Relaxed structures from a DFT study of Cl substituting for Al at the metastable form of the coincidence interface of RuAl(110) with O-terminated α-quartz SiO2(0001)

They can include metastable forms and reference structures, such as a clean host or a free molecule. Learned potentials proposed many of the starting structures, and made any amorphous part.

A periodic cell (Al66O72Ru66Si30), relaxed in r2SCAN with the first 38 atoms held:
234
Lattice="0 8.4365 0 -14.9137 0 0 -0.3775 -0.368 24.6038" pbc="T T T"
Si -12.149 1.539 21.187
Si -7.109 1.477 21.15
Si -4.589 5.694 21.161
Si -9.642 5.775 21.164
Si -2.191 1.655 21.312
Si -14.53 5.957 21.252
O -5.841 2.028 22.003
O -3.254 6.054 22.018
O -13.243 0.809 22.143
O -10.845 1.827 22.109
O -10.687 4.999 22.146
O -5.65 5.104 22.238
O -13.221 6.101 22.187
O -8.434 6.204 22.179
O -8.008 0.705 22.294
O -0.905 1.721 22.322
O -3.345 1.263 22.426
O -0.666 5.483 22.448
Al -5.066 1.272 23.49
Al -14.29 1.354 23.508
Al -2.251 5.518 23.451
Ru -9.938 3.483 23.61
Ru -6.444 3.463 23.625
Al -11.145 5.762 23.739
Ru -9.379 7.643 23.668
Ru -12.75 7.711 23.694
Ru -3.587 7.673 23.72
Al -10.987 1.09 23.755
Al -8.199 1.656 23.828
Ru -0.695 3.489 23.822
Al -8.128 5.328 23.751
Al -14.022 5.457 23.793
Ru -6.732 7.784 23.785
Al -2.129 1.328 23.922
Ru -3.637 3.45 23.909
Al -5.231 5.747 23.873
Ru -0.716 7.587 23.914
Ru -12.616 3.34 23.998
Ru -6.24 1.714 1.109
Ru -12.252 1.816 1.058
Ru -3.242 5.907 1.118
Ru -9.247 5.958 1.139
Ru -0.343 6.006 1.15
Ru -9.262 1.729 1.184
Ru -0.248 1.701 1.208
Ru -3.337 1.757 1.193
Al -7.764 3.843 1.164
Ru -12.22 5.927 1.182
Ru -6.3 5.965 1.182
Al -10.743 8.052 1.157
Al -4.752 8.053 1.205
Al -1.744 3.817 1.3
Al -13.82 3.893 1.328
Al -10.641 3.875 1.315
Al -4.845 3.864 1.255
Al -13.66 8.061 1.265
Al -7.785 8.066 1.26
Al -1.856 8.103 1.284
Al -13.704 1.727 3.329
Al -10.771 1.743 3.293
Al -7.741 1.711 3.283
Al -4.8 1.736 3.32
Al -1.804 1.722 3.308
Ru -12.241 3.846 3.34
Ru -9.221 3.826 3.335
Ru -6.299 3.847 3.306
Ru -3.291 3.831 3.325
Al -10.729 5.94 3.3
Al -4.752 5.941 3.266
Al -1.798 5.949 3.304
Al -13.744 5.954 3.31
Al -7.798 5.971 3.292
Ru -12.219 8.054 3.307
Ru -9.284 8.071 3.305
Ru -6.259 8.052 3.308
Ru -3.297 8.057 3.32
Ru -0.298 8.059 3.333
Ru -0.313 3.832 3.379
Ru -12.242 1.721 5.433
Ru -9.262 1.74 5.419
Ru -6.273 1.739 5.424
Ru -3.284 1.724 5.44
Ru -0.322 1.723 5.434
Al -10.767 3.832 5.423
Al -7.756 3.835 5.446
Al -4.773 3.832 5.401
Ru -12.244 5.939 5.419
Ru -9.266 5.931 5.426
Ru -6.27 5.938 5.366
Ru -3.27 5.942 5.405
Ru -0.329 5.94 5.431
Al -13.727 8.046 5.435
Al -10.767 8.052 5.428
Al -7.782 8.057 5.388
Al -4.763 8.056 5.4
Al -1.798 8.055 5.44
Al -13.721 3.833 5.472
Al -1.818 3.824 5.466
Al -4.779 5.94 7.415
Al -13.751 1.718 7.51
Al -10.776 1.717 7.519
Al -7.74 1.714 7.5
Ru -3.331 3.812 7.546
Al -13.769 5.923 7.5
Al -10.761 5.941 7.518
Al -7.725 5.953 7.45
Ru -9.297 8.044 7.511
Ru -3.283 8.041 7.527
Ru -6.239 8.057 7.458
Al -4.796 1.718 7.553
Al -1.788 1.712 7.589
Ru -12.209 3.843 7.592
Ru -9.236 3.826 7.57
Ru -6.265 3.827 7.569
Ru -0.327 3.826 7.556
Al -1.807 5.921 7.603
Ru -12.268 8.026 7.575
Ru -0.309 8.03 7.558
Al -7.753 8.05 9.35
Ru -9.271 1.698 9.639
Al -13.736 3.792 9.581
Al -1.868 3.837 9.562
Ru -7.78 3.943 9.641
Ru -6.166 5.984 9.636
Al -1.796 7.926 9.561
Al -13.771 8.072 9.638
Al -10.88 8.057 9.646
Al -4.782 8.091 9.59
Ru -12.254 1.744 9.723
Ru -3.324 1.681 9.733
Al -10.599 3.821 9.693
Al -4.864 3.776 9.698
Ru -12.331 5.915 9.742
Ru -3.451 5.914 9.657
Ru -9.203 5.972 9.685
Ru -6.321 1.692 9.805
Ru -0.302 1.764 9.788
Ru -0.26 5.848 9.901
Al -1.838 1.31 11.545
Ru -10.767 5.827 11.522
Ru -12.154 3.642 11.639
Ru -9.185 7.994 11.55
Ru -6.883 8.194 11.563
Ru -10.733 1.764 11.673
Al -7.853 2.461 11.675
Al -2.029 5.826 11.708
Al -4.683 1.659 11.831
Al -0.269 3.599 11.904
Al -6.846 5.559 11.931
Al -13.525 6.356 12.231
O -2.012 4.254 12.698
O -5.016 0.222 12.824
O -7.299 4.097 12.806
O -13.675 4.62 12.929
O -10.396 0.268 13.007
O -4.293 2.88 12.999
O -14.504 7.604 12.977
O -8.957 2.39 13.113
O -2.095 6.91 13.062
O -11.975 6.604 13.185
O -14.854 2.547 13.334
O -6.602 6.701 13.275
Si -3.218 3.768 13.758
Si -0.918 7.623 13.883
Si -8.326 3.581 13.992
Si -11.213 7.751 14.033
Si -5.799 7.908 14.023
Si -13.95 3.533 14.203
O -1.64 0.617 14.285
O -4.021 5.006 14.425
O -9.389 4.679 14.501
O -6.856 0.493 14.704
O -12.24 0.258 14.841
O -12.663 2.872 14.938
O -2.514 2.978 14.978
O -10.138 7.11 15.07
O -7.46 3.043 15.24
O -4.834 7.352 15.185
O -14.765 4.428 15.25
O -0.469 7.006 15.321
Si -1.966 1.587 15.553
Si -9.569 5.749 15.717
Si -4.37 5.899 15.72
Si -12.162 1.564 15.781
Si -6.991 1.619 15.85
Si -14.637 5.804 16.068
O -10.642 1.793 16.289
O -0.607 1.862 16.379
O -8.128 5.958 16.406
O -13.074 6.072 16.381
O -3.054 1 16.615
O -5.564 1.841 16.557
O -5.567 5.276 16.637
O -3.031 6.091 16.597
O -10.628 5.212 16.822
O -8.118 1.133 16.892
O -13.097 1.278 17.07
Si -6.965 5.49 17.438
O -0.508 5.572 17.446
Si -4.395 1.241 17.489
Si -9.597 1.399 17.47
Si -12.046 5.55 17.523
Si -14.602 1.442 17.629
Si -2.073 5.649 17.805
O -4.862 -0.149 18.16
O -10.025 0.023 18.199
O -7.39 4.116 18.196
O -15.173 0.07 18.268
O -12.611 4.223 18.255
O -2.486 4.175 18.28
O -9.554 2.63 18.517
O -6.835 6.649 18.557
O -11.929 6.712 18.631
O -4.178 2.273 18.722
O -14.602 2.579 18.781
O -2.16 6.74 18.996
Si -8.485 3.578 19.272
Si -5.891 7.734 19.28
Si -11 7.832 19.32
Si -3.437 3.524 19.39
Si -13.567 3.643 19.428
Si -1.13 7.884 19.475
O -6.768 0.491 19.916
O -11.902 0.579 19.919
O -4.453 4.634 19.945
O -9.244 4.845 19.912
O -14.418 4.828 20.121
O -2.052 0.575 20.153
O -7.824 2.757 20.483
O -5.088 7.075 20.503
O -10.192 7.156 20.533
O -12.709 2.938 20.594
O -15.026 7.329 20.596
O -2.525 3.073 20.654

A periodic cell (Al65ClO72Ru66Si30), relaxed in r2SCAN with the first 38 atoms held:
234
Lattice="0 8.4365 0 -14.9137 0 0 -0.3775 -0.368 24.6038" pbc="T T T"
Si -12.149 1.539 21.187
Si -7.109 1.477 21.15
Si -4.589 5.694 21.161
Si -9.642 5.775 21.164
Si -2.191 1.655 21.312
Si -14.53 5.957 21.252
O -5.841 2.028 22.003
O -3.254 6.054 22.018
O -13.243 0.809 22.143
O -10.845 1.827 22.109
O -10.687 4.999 22.146
O -5.65 5.104 22.238
O -13.221 6.101 22.187
O -8.434 6.204 22.179
O -8.008 0.705 22.294
O -0.905 1.721 22.322
O -3.345 1.263 22.426
O -0.666 5.483 22.448
Al -5.066 1.272 23.49
Al -14.29 1.354 23.508
Al -2.251 5.518 23.451
Ru -9.938 3.483 23.61
Ru -6.444 3.463 23.625
Al -11.145 5.762 23.739
Ru -9.379 7.643 23.668
Ru -12.75 7.711 23.694
Ru -3.587 7.673 23.72
Al -10.987 1.09 23.755
Al -8.199 1.656 23.828
Ru -0.695 3.489 23.822
Al -8.128 5.328 23.751
Al -14.022 5.457 23.793
Ru -6.732 7.784 23.785
Al -2.129 1.328 23.922
Ru -3.637 3.45 23.909
Al -5.231 5.747 23.873
Ru -0.716 7.587 23.914
Ru -12.616 3.34 23.998
Ru -6.238 1.718 1.113
Ru -12.241 1.819 1.062
Ru -3.234 5.912 1.114
Ru -9.239 5.961 1.143
Ru -9.255 1.73 1.193
Ru -0.239 1.706 1.206
Ru -3.331 1.762 1.194
Al -7.757 3.844 1.178
Ru -12.212 5.93 1.183
Ru -6.295 5.968 1.186
Ru -0.336 6.011 1.15
Al -10.733 8.054 1.166
Al -4.75 8.058 1.208
Al -1.735 3.821 1.3
Al -13.809 3.896 1.33
Al -10.63 3.876 1.32
Al -4.841 3.867 1.261
Al -13.646 8.066 1.269
Al -7.777 8.07 1.268
Al -1.849 8.108 1.286
Al -13.676 1.734 3.327
Al -10.75 1.746 3.315
Al -7.728 1.722 3.313
Al -4.801 1.744 3.32
Al -1.783 1.729 3.307
Ru -3.272 3.836 3.325
Ru -12.222 3.851 3.345
Ru -6.282 3.853 3.319
Al -10.714 5.948 3.299
Al -4.733 5.947 3.261
Al -13.723 5.963 3.311
Al -7.786 5.968 3.301
Al -1.785 5.961 3.305
Ru -12.199 8.061 3.318
Ru -9.261 8.075 3.325
Ru -6.25 8.056 3.323
Ru -3.29 8.069 3.32
Ru -0.278 8.068 3.331
Ru -9.216 3.828 3.354
Ru -0.295 3.84 3.379
Ru -3.275 1.736 5.421
Ru -0.277 1.736 5.426
Al -10.758 3.833 5.445
Al -7.734 3.825 5.445
Al -4.754 3.841 5.399
Ru -9.256 5.946 5.438
Ru -0.303 5.949 5.422
Ru -12.213 5.953 5.422
Ru -6.236 5.96 5.368
Ru -3.251 5.953 5.405
Al -13.702 8.055 5.45
Al -7.758 8.063 5.425
Al -4.739 8.064 5.422
Al -1.779 8.07 5.421
Ru -12.223 1.726 5.455
Ru -9.25 1.726 5.471
Ru -6.239 1.724 5.466
Al -13.685 3.845 5.471
Al -1.791 3.836 5.464
Al -10.729 8.061 5.455
Al -7.695 5.847 7.355
Al -4.733 5.967 7.408
Al -1.79 1.746 7.484
Al -7.725 1.805 7.51
Ru -3.293 3.848 7.545
Ru -0.268 3.839 7.549
Al -13.74 5.96 7.475
Al -10.741 5.955 7.526
Ru -3.246 8.064 7.539
Ru -0.316 8.056 7.542
Al -13.724 1.724 7.558
Al -10.771 1.735 7.56
Al -4.709 1.741 7.585
Ru -9.241 3.844 7.598
Ru -6.209 3.85 7.58
Ru -12.215 3.857 7.64
Al -1.776 5.951 7.585
Ru -12.202 8.046 7.587
Ru -6.243 8.095 7.6
Ru -9.192 8.075 7.682
Cl -7.662 7.655 9.281
Al -1.775 3.971 9.492
Al -13.761 8.086 9.537
Ru -7.752 3.901 9.647
Al -4.568 8.187 9.643
Ru -9.319 1.723 9.689
Ru -6.233 1.811 9.72
Al -13.796 3.761 9.707
Al -10.602 3.814 9.728
Al -4.751 3.774 9.711
Ru -12.323 5.895 9.716
Ru -3.414 5.942 9.687
Ru -9.192 5.984 9.726
Ru -6.051 6 9.661
Al -1.772 7.952 9.666
Ru -12.281 1.735 9.813
Ru -0.416 1.725 9.763
Ru -3.108 1.772 9.838
Ru -0.184 5.943 9.827
Al -10.94 8.065 9.794
Ru -6.871 -0.122 11.226
Ru -10.76 5.841 11.559
Ru -9.21 7.997 11.639
Al -7.87 2.406 11.68
Ru -12.078 3.723 11.722
Al -1.882 5.721 11.696
Al -13.92 1.275 11.843
Al -4.676 1.624 11.799
Ru -10.772 1.768 11.819
Al -1.37 2.668 11.83
Al -6.944 5.603 11.95
Al -13.54 6.357 12.088
O -5.304 0.167 12.679
O -7.336 4.053 12.734
O -2.202 4.081 12.688
O -14.411 8.125 12.769
O -13.554 4.727 12.956
O -10.341 0.261 13.114
O -9.006 2.392 13.108
O -14.833 2.452 13.074
O -4.454 2.738 13.108
O -12.063 6.738 13.107
O -1.764 6.769 13.071
O -6.774 6.577 13.406
Si -3.397 3.691 13.808
Si -0.769 7.766 13.803
Si -14.02 3.577 13.995
Si -8.344 3.589 13.96
Si -5.973 7.852 13.968
Si -11.262 7.753 14.061
O -1.623 0.595 14.37
O -4.121 4.99 14.412
O -9.395 4.689 14.488
O -6.95 0.486 14.687
O -12.289 0.28 14.843
O -12.837 2.836 14.848
O -2.62 2.933 15.004
O -14.944 4.38 15.046
O -14.972 7.056 15.075
O -10.265 7.051 15.122
O -4.874 7.388 15.07
O -7.459 3.058 15.196
Si -2.032 1.569 15.609
Si -9.596 5.722 15.731
Si -4.44 5.952 15.673
Si -12.25 1.61 15.753
Si -7.05 1.621 15.822
Si -14.612 5.724 15.891
O -10.738 1.874 16.278
O -13.05 5.805 16.291
O -0.702 1.919 16.445
O -8.161 5.993 16.409
O -3.082 6.143 16.527
O -3.119 0.945 16.631
O -5.63 1.812 16.557
O -5.608 5.341 16.627
O -8.21 1.177 16.844
O -10.596 5.132 16.863
O -13.166 1.319 17.05
O -0.568 5.627 17.233
Si -9.679 1.438 17.444
Si -7.007 5.505 17.437
Si -4.457 1.232 17.495
Si -12.039 5.471 17.511
Si -14.652 1.471 17.65
Si -2.101 5.675 17.711
O -4.908 -0.16 18.167
O -10.098 0.047 18.151
O -7.424 4.11 18.162
O -2.505 4.204 18.218
O -0.279 0.082 18.27
O -12.577 4.175 18.309
O -9.596 2.636 18.527
O -11.978 6.72 18.537
O -6.878 6.632 18.588
O -4.198 2.295 18.691
O -14.625 2.587 18.818
O -2.14 6.729 18.936
Si -8.499 3.571 19.262
Si -5.923 7.718 19.294
Si -11.046 7.819 19.277
Si -3.427 3.536 19.354
Si -13.573 3.635 19.459
Si -1.143 7.876 19.471
O -6.788 0.481 19.923
O -11.926 0.57 19.915
O -4.433 4.639 19.942
O -9.235 4.837 19.922
O -14.423 4.844 20.104
O -2.074 0.546 20.172
O -7.816 2.75 20.461
O -10.227 7.121 20.477
O -5.096 7.072 20.506
O -12.728 2.942 20.635
O -2.503 3.057 20.601
O -15.036 7.322 20.588

A slab (Al65ClO72Ru66Si30, net moment 7 μB), relaxed in r2SCAN with the first 38 atoms held:
234
Lattice="0 8.4365 0 -14.9137 0 0 0 0 36.83" pbc="T T F"
Si -7.109 1.477 15.143
Si -12.149 1.539 15.18
Si -4.589 5.694 15.153
Si -9.642 5.775 15.157
Si -14.53 5.957 15.245
Si -2.191 1.655 15.305
O -5.841 2.028 15.995
O -3.254 6.054 16.011
O -13.243 0.809 16.136
O -10.845 1.827 16.102
O -10.687 4.999 16.139
O -5.65 5.104 16.231
O -13.221 6.101 16.18
O -8.434 6.204 16.172
O -8.008 0.705 16.287
O -0.905 1.721 16.315
O -3.345 1.263 16.419
O -0.666 5.483 16.441
Al -2.251 5.518 17.443
Al -5.066 1.272 17.483
Al -14.29 1.354 17.501
Ru -9.938 3.483 17.603
Ru -6.444 3.463 17.618
Al -10.987 1.09 17.748
Al -8.128 5.328 17.744
Al -11.145 5.762 17.732
Ru -9.379 7.643 17.661
Ru -12.75 7.711 17.687
Ru -3.587 7.673 17.713
Al -8.199 1.656 17.82
Ru -0.695 3.489 17.815
Al -14.022 5.457 17.786
Ru -6.732 7.784 17.778
Al -2.129 1.328 17.915
Ru -3.637 3.45 17.902
Al -5.231 5.747 17.865
Ru -0.716 7.587 17.907
Ru -12.616 3.34 17.99
O -3.82 2.891 6.539
O -10.704 7.766 6.497
O -8.726 2.828 6.587
O -1.266 7.031 6.573
O -6.33 7.071 6.591
O -13.5 3.027 6.671
O -9.626 2.009 7.65
O -4.757 2.113 7.599
O -12.024 5.123 7.565
O -2.286 6.342 7.618
O -7.226 6.283 7.68
O -12.549 6.457 7.764
Si -13.15 3.912 7.933
Si -11.306 7.563 7.981
Si -8.735 3.276 8.139
Si -3.82 3.35 8.089
Si -6.302 7.54 8.136
Si -1.309 7.547 8.105
O -1.894 0.547 8.483
O -12.097 0.376 8.635
O -4.467 4.713 8.588
O -6.961 0.454 8.655
O -9.455 4.585 8.67
O -14.403 4.663 8.667
O -12.458 2.996 9.104
O -7.485 2.983 9.125
O -2.605 3.001 9.09
O -10.191 7.08 9.072
O -5.051 7.221 9.11
O -0.149 7.214 9.167
Si -12.057 1.57 9.709
Si -2.03 1.614 9.683
Si -4.547 5.823 9.747
Si -6.997 1.594 9.788
Si -14.496 5.814 9.77
Si -9.59 5.758 9.757
O -10.559 1.693 10.327
O -0.613 1.908 10.382
O -8.136 6.031 10.434
O -5.543 1.827 10.462
O -13.074 6.062 10.488
O -3.118 6.085 10.458
O -3.046 1.031 10.81
O -8.038 1.141 10.943
O -5.606 5.309 10.858
O -0.611 5.37 10.948
O -13.061 1.202 10.95
O -10.583 5.278 10.952
Si -9.539 1.323 11.506
Si -4.47 1.254 11.525
Si -7.062 5.506 11.521
Si -14.529 1.446 11.557
Si -12.031 5.561 11.596
Si -2.061 5.598 11.58
O -4.973 8.287 12.148
O -7.489 4.096 12.195
O -2.528 4.179 12.199
O -9.949 8.375 12.235
O -0.193 0.1 12.255
O -12.525 4.218 12.345
O -9.568 2.526 12.596
O -4.301 2.31 12.749
O -14.516 2.57 12.732
O -6.954 6.622 12.692
O -11.962 6.724 12.717
O -2.001 6.703 12.778
Si -8.537 3.542 13.297
Si -3.448 3.535 13.342
Si -5.948 7.715 13.302
Si -10.984 7.83 13.34
Si -13.545 3.64 13.443
Si -1.098 7.882 13.409
O -6.798 0.495 13.923
O -11.863 0.619 13.9
O -4.43 4.652 13.943
O -9.295 4.821 13.919
O -14.431 4.823 14.111
O -2.048 0.527 14.165
O -7.825 2.78 14.525
O -5.09 7.086 14.511
O -2.516 3.05 14.593
O -10.2 7.173 14.587
O -0.129 7.316 14.582
O -12.749 2.947 14.666
Ru -6.613 1.347 19.707
Ru -12.629 1.456 19.655
Ru -3.618 5.542 19.722
Ru -9.619 5.591 19.743
Ru -0.627 1.334 19.805
Ru -9.633 1.36 19.781
Ru -3.712 1.392 19.792
Al -8.133 3.477 19.765
Ru -12.594 5.539 19.767
Ru -6.674 5.6 19.784
Ru -0.725 5.642 19.75
Al -11.116 7.684 19.751
Al -5.127 7.686 19.805
Al -14.215 3.522 19.938
Al -10.999 3.502 19.915
Al -5.22 3.5 19.857
Al -2.124 3.452 19.9
Al -14.034 7.693 19.858
Al -8.156 7.698 19.858
Al -2.236 7.737 19.886
Al -8.11 1.348 21.876
Al -14.08 1.368 21.927
Al -11.139 1.38 21.883
Al -5.175 1.375 21.916
Al -2.175 1.358 21.907
Ru -12.609 3.483 21.933
Ru -9.587 3.467 21.939
Ru -6.667 3.483 21.916
Ru -3.664 3.47 21.937
Al -14.114 5.592 21.901
Al -11.102 5.576 21.904
Al -8.155 5.605 21.905
Al -5.131 5.576 21.877
Al -2.18 5.592 21.922
Ru -12.59 7.692 21.895
Ru -9.65 7.701 21.903
Ru -6.63 7.687 21.914
Ru -3.677 7.695 21.929
Ru -0.671 7.696 21.93
Ru -0.696 3.474 21.986
Ru -12.604 1.365 24.015
Ru -9.631 1.376 23.998
Ru -6.643 1.371 24.02
Ru -3.656 1.364 24.037
Ru -0.689 1.369 24.039
Al -11.125 3.48 24.037
Al -5.145 3.469 24.034
Ru -12.624 5.583 24.016
Ru -9.625 5.574 24.026
Ru -6.628 5.574 24.009
Ru -3.665 5.586 24.032
Ru -0.682 5.581 24.032
Al -14.094 7.696 24.032
Al -11.134 7.688 24.017
Al -8.146 7.691 23.997
Al -5.147 7.695 24.023
Al -2.164 7.691 24.034
Al -14.089 3.471 24.066
Al -8.122 3.476 24.056
Al -2.191 3.475 24.082
Al -14.108 1.366 26.113
Al -11.123 1.379 26.088
Al -8.133 1.352 26.07
Al -5.143 1.37 26.129
Al -11.141 5.574 26.095
Al -8.089 5.592 26.1
Al -5.161 5.577 26.143
Ru -9.664 7.685 26.113
Ru -6.626 7.693 26.096
Ru -3.657 7.697 26.127
Ru -0.68 7.692 26.145
Al -2.178 1.375 26.169
Ru -12.595 3.481 26.174
Ru -9.57 3.485 26.197
Ru -6.663 3.464 26.189
Ru -3.689 3.476 26.172
Ru -0.678 3.48 26.168
Al -14.131 5.586 26.155
Al -2.171 5.579 26.167
Ru -12.619 7.693 26.152
Al -8.169 7.725 28.04
Ru -9.657 1.346 28.208
Ru -6.664 1.349 28.232
Al -14.101 3.503 28.226
Al -11.008 3.484 28.247
Al -2.156 3.471 28.193
Ru -9.653 5.623 28.203
Ru -3.687 5.55 28.228
Al -14.093 7.675 28.206
Al -5.118 7.653 28.162
Al -2.194 7.698 28.162
Ru -12.588 1.393 28.267
Al -5.233 3.49 28.281
Ru -12.599 5.573 28.29
Ru -6.659 5.64 28.34
Al -11.222 7.698 28.276
Ru -0.637 1.343 28.356
Ru -3.712 1.389 28.399
Ru -8.085 3.485 28.413
Ru -0.741 5.605 28.386
Ru -6.981 7.552 30.143
Al -5.276 0.917 30.239
Al -2.143 1.343 30.176
Al -8.211 1.537 30.225
Ru -9.516 7.677 30.24
Ru -11.051 1.233 30.278
Al -14.012 1.706 30.286
Ru -12.3 3.445 30.331
Al -8.32 5.233 30.29
Ru -11.019 5.676 30.289
Al -13.882 5.261 30.362
Cl -0.998 5.824 30.991

A slab (Al65ClO72Ru66Si30, net moment 6.4 μB), relaxed in r2SCAN with the first 38 atoms held:
234
Lattice="0 8.4365 0 -14.9137 0 0 0 0 36.83" pbc="T T F"
Si -7.109 1.477 15.143
Si -12.149 1.539 15.18
Si -4.589 5.694 15.153
Si -9.642 5.775 15.157
Si -14.53 5.957 15.245
Si -2.191 1.655 15.305
O -5.841 2.028 15.995
O -3.254 6.054 16.011
O -13.243 0.809 16.136
O -10.845 1.827 16.102
O -10.687 4.999 16.139
O -5.65 5.104 16.231
O -13.221 6.101 16.18
O -8.434 6.204 16.172
O -8.008 0.705 16.287
O -0.905 1.721 16.315
O -3.345 1.263 16.419
O -0.666 5.483 16.441
Al -2.251 5.518 17.443
Al -5.066 1.272 17.483
Al -14.29 1.354 17.501
Ru -9.938 3.483 17.603
Ru -6.444 3.463 17.618
Al -10.987 1.09 17.748
Al -8.128 5.328 17.744
Al -11.145 5.762 17.732
Ru -9.379 7.643 17.661
Ru -12.75 7.711 17.687
Ru -3.587 7.673 17.713
Al -8.199 1.656 17.82
Ru -0.695 3.489 17.815
Al -14.022 5.457 17.786
Ru -6.732 7.784 17.778
Al -2.129 1.328 17.915
Ru -3.637 3.45 17.902
Al -5.231 5.747 17.865
Ru -0.716 7.587 17.907
Ru -12.616 3.34 17.99
O -3.821 2.892 6.539
O -10.696 7.763 6.499
O -8.731 2.829 6.587
O -1.264 7.032 6.572
O -6.33 7.068 6.592
O -13.502 3.031 6.668
O -4.757 2.113 7.599
O -12.022 5.123 7.563
O -2.284 6.342 7.617
O -9.63 2.01 7.651
O -7.225 6.279 7.683
O -12.546 6.458 7.764
Si -13.149 3.914 7.931
Si -11.302 7.563 7.981
Si -8.737 3.276 8.14
Si -3.82 3.35 8.089
Si -6.302 7.538 8.138
Si -1.308 7.548 8.104
O -1.893 0.548 8.482
O -12.094 0.377 8.634
O -4.468 4.713 8.588
O -6.963 0.452 8.655
O -9.454 4.586 8.671
O -14.4 4.665 8.667
O -12.456 2.996 9.1
O -7.486 2.982 9.123
O -2.606 3.001 9.09
O -10.19 7.08 9.075
O -5.05 7.221 9.111
O -0.148 7.215 9.167
Si -12.057 1.571 9.707
Si -2.03 1.614 9.683
Si -4.547 5.823 9.748
Si -6.997 1.593 9.787
Si -14.495 5.815 9.77
Si -9.589 5.757 9.759
O -10.559 1.693 10.327
O -0.613 1.909 10.382
O -8.135 6.031 10.436
O -5.543 1.826 10.461
O -13.072 6.065 10.488
O -3.117 6.084 10.458
O -3.046 1.029 10.809
O -8.038 1.141 10.943
O -13.061 1.204 10.948
O -5.605 5.309 10.86
O -0.61 5.372 10.948
O -10.583 5.277 10.953
Si -9.539 1.323 11.507
Si -4.47 1.254 11.524
Si -7.061 5.506 11.523
Si -14.528 1.446 11.557
Si -12.03 5.561 11.596
Si -2.06 5.599 11.58
O -4.973 8.287 12.148
O -7.488 4.095 12.197
O -2.527 4.18 12.2
O -9.948 8.375 12.236
O -0.193 0.1 12.254
O -12.527 4.218 12.344
O -9.569 2.527 12.595
O -4.3 2.311 12.748
O -14.516 2.569 12.733
O -6.953 6.622 12.694
O -11.96 6.723 12.719
O -2.001 6.704 12.778
Si -8.537 3.542 13.297
Si -3.447 3.535 13.341
Si -5.948 7.715 13.303
Si -10.984 7.83 13.341
Si -13.545 3.64 13.443
Si -1.098 7.883 13.409
O -6.798 0.495 13.923
O -11.863 0.619 13.9
O -4.43 4.652 13.942
O -9.295 4.822 13.919
O -14.432 4.823 14.111
O -2.047 0.528 14.164
O -7.826 2.78 14.526
O -5.09 7.087 14.512
O -2.516 3.05 14.593
O -10.2 7.173 14.588
O -0.129 7.316 14.581
O -12.748 2.947 14.666
Ru -6.614 1.347 19.707
Ru -12.63 1.455 19.655
Ru -3.617 5.54 19.72
Ru -9.619 5.59 19.741
Ru -0.626 1.334 19.806
Ru -9.634 1.36 19.781
Ru -3.713 1.392 19.79
Al -8.135 3.476 19.765
Ru -12.594 5.538 19.767
Ru -6.674 5.599 19.784
Ru -0.724 5.64 19.752
Al -11.117 7.683 19.753
Al -5.126 7.685 19.806
Al -14.214 3.522 19.939
Al -11 3.501 19.916
Al -5.221 3.5 19.859
Al -2.122 3.451 19.901
Al -14.034 7.691 19.858
Al -8.156 7.698 19.858
Al -2.236 7.736 19.886
Al -8.111 1.348 21.874
Al -14.081 1.366 21.927
Al -11.14 1.377 21.885
Al -5.172 1.374 21.912
Al -2.175 1.356 21.903
Ru -12.609 3.482 21.938
Ru -9.59 3.465 21.943
Ru -6.67 3.483 21.918
Ru -3.663 3.468 21.936
Al -14.114 5.59 21.903
Al -11.098 5.576 21.897
Al -8.162 5.604 21.902
Al -5.128 5.574 21.874
Al -2.181 5.59 21.924
Ru -12.592 7.689 21.896
Ru -9.649 7.702 21.904
Ru -6.631 7.686 21.915
Ru -3.678 7.693 21.929
Ru -0.671 7.693 21.93
Ru -0.694 3.473 21.99
Ru -12.609 1.364 24.018
Ru -9.632 1.379 23.999
Ru -6.643 1.372 24.013
Ru -3.654 1.362 24.027
Ru -0.691 1.368 24.034
Al -11.128 3.475 24.047
Al -5.143 3.469 24.03
Ru -12.608 5.58 24.01
Ru -9.633 5.573 24.03
Ru -6.635 5.572 23.998
Ru -3.666 5.585 24.03
Ru -0.683 5.577 24.033
Al -14.096 7.693 24.03
Al -11.13 7.692 24.016
Al -8.149 7.691 23.998
Al -5.145 7.695 24.025
Al -2.166 7.686 24.037
Al -14.083 3.47 24.075
Al -8.133 3.477 24.065
Al -2.19 3.475 24.088
Al -14.113 1.364 26.112
Al -11.134 1.374 26.084
Al -8.127 1.359 26.058
Al -5.147 1.369 26.119
Al -14.082 5.577 26.108
Al -11.159 5.578 26.119
Al -8.089 5.592 26.091
Al -5.172 5.58 26.112
Ru -12.618 7.695 26.147
Ru -9.663 7.686 26.116
Ru -6.629 7.694 26.094
Ru -3.654 7.694 26.137
Ru -0.682 7.687 26.142
Al -2.182 1.369 26.164
Ru -12.588 3.475 26.199
Ru -9.587 3.489 26.224
Ru -6.66 3.472 26.18
Ru -3.687 3.471 26.174
Ru -0.673 3.468 26.174
Al -2.178 5.572 26.173
Al -8.164 7.734 28.044
Ru -9.656 1.357 28.179
Ru -6.667 1.362 28.219
Al -2.159 3.485 28.195
Ru -9.653 5.634 28.181
Al -14.08 7.684 28.217
Al -5.13 7.667 28.176
Al -2.192 7.66 28.179
Ru -0.673 1.328 28.334
Ru -12.615 1.378 28.266
Al -14.095 3.49 28.293
Al -11.025 3.492 28.331
Al -5.24 3.481 28.288
Ru -3.737 5.549 28.275
Ru -6.657 5.644 28.321
Ru -0.606 5.593 28.26
Al -11.235 7.702 28.275
Ru -3.716 1.385 28.368
Ru -8.093 3.505 28.403
Ru -12.598 5.55 28.375
Al -2.167 5.569 30.075
Al -5.272 0.94 30.226
Al -2.18 1.336 30.17
Ru -11.019 1.413 30.226
Al -8.203 1.568 30.208
Ru -7.004 7.586 30.158
Ru -9.565 7.737 30.229
Al -14.071 1.593 30.264
Al -8.323 5.287 30.266
Ru -10.987 5.791 30.303
Ru -12.445 3.39 30.378
Cl -11.876 4.763 32.234
